Relaxed crystal structures

Ge5Te7 (C2/m), relaxed in r2SCAN+rVV10:
{"group": "C2/m", "cell": {"a": 13.164, "b": 4.021, "c": 13.165, "beta": 99.48}, "sites": [["Ge", "2a", 0, 0, 0], ["Ge", "4i", 0.1347, 0, 0.4481], ["Ge", "4i", 0.3573, 0, 0.1937], ["Te", "2d", 0, 0.5, 0.5], ["Te", "4i", 0.0003, 0, 0.7807], ["Te", "4i", 0.2604, 0, 0.6378], ["Te", "4i", 0.3437, 0, 0.9788]]}

Pb5Te7 (C2/m), relaxed in r2SCAN+rVV10:
{"group": "C2/m", "cell": {"a": 12.917, "b": 4.403, "c": 14.935, "beta": 101.63}, "sites": [["Pb", "2a", 0, 0, 0], ["Pb", "4i", 0.1311, 0, 0.4109], ["Pb", "4i", 0.3354, 0, 0.1961], ["Te", "2d", 0, 0.5, 0.5], ["Te", "4i", -0.0028, 0, 0.7904], ["Te", "4i", 0.2129, 0, 0.6278], ["Te", "4i", 0.3303, 0, 0.9773]]}

Ge5Se7 (C2/m), relaxed in r2SCAN+rVV10:
{"group": "C2/m", "cell": {"a": 12.673, "b": 3.726, "c": 12.057, "beta": 102.43}, "sites": [["Ge", "2a", 0, 0, 0], ["Ge", "4i", 0.131, 0, 0.4504], ["Ge", "4i", 0.3461, 0, 0.1763], ["Se", "2d", 0, 0.5, 0.5], ["Se", "4i", 0.0116, 0, 0.7897], ["Se", "4i", 0.2713, 0, 0.635], ["Se", "4i", 0.3556, 0, 0.9648]]}

Sn5S7 (C2/m), relaxed in r2SCAN+rVV10:
{"group": "C2/m", "cell": {"a": 12.66, "b": 3.846, "c": 11.987, "beta": 104.46}, "sites": [["Sn", "2a", 0, 0, 0], ["Sn", "4i", 0.1223, 0, 0.4361], ["Sn", "4i", 0.3357, 0, 0.1835], ["S", "2d", 0, 0.5, 0.5], ["S", "4i", 0.012, 0, 0.7906], ["S", "4i", 0.2696, 0, 0.6328], ["S", "4i", 0.3551, 0, 0.9642]]}

Sn5Se7 (C2/m), relaxed in PBEsol:
{"group": "C2/m", "cell": {"a": 13.054, "b": 4.014, "c": 12.28, "beta": 104.31}, "sites": [["Sn", "2a", 0, 0, 0], ["Sn", "4i", 0.1237, 0, 0.4364], ["Sn", "4i", 0.3264, 0, 0.182], ["Se", "2d", 0, 0.5, 0.5], ["Se", "4i", 0.0176, 0, 0.7866], ["Se", "4i", 0.2689, 0, 0.6418], ["Se", "4i", 0.3485, 0, 0.9577]]}

Sn5Te7 (C2/m), relaxed in PBEsol:
{"group": "C2/m", "cell": {"a": 13.968, "b": 4.277, "c": 12.932, "beta": 103.66}, "sites": [["Sn", "2a", 0, 0, 0], ["Sn", "4i", 0.1283, 0, 0.4403], ["Sn", "4i", 0.322, 0, 0.1814], ["Te", "2d", 0, 0.5, 0.5], ["Te", "4i", 0.024, 0, 0.7788], ["Te", "4i", 0.2702, 0, 0.6515], ["Te", "4i", 0.3439, 0, 0.9544]]}
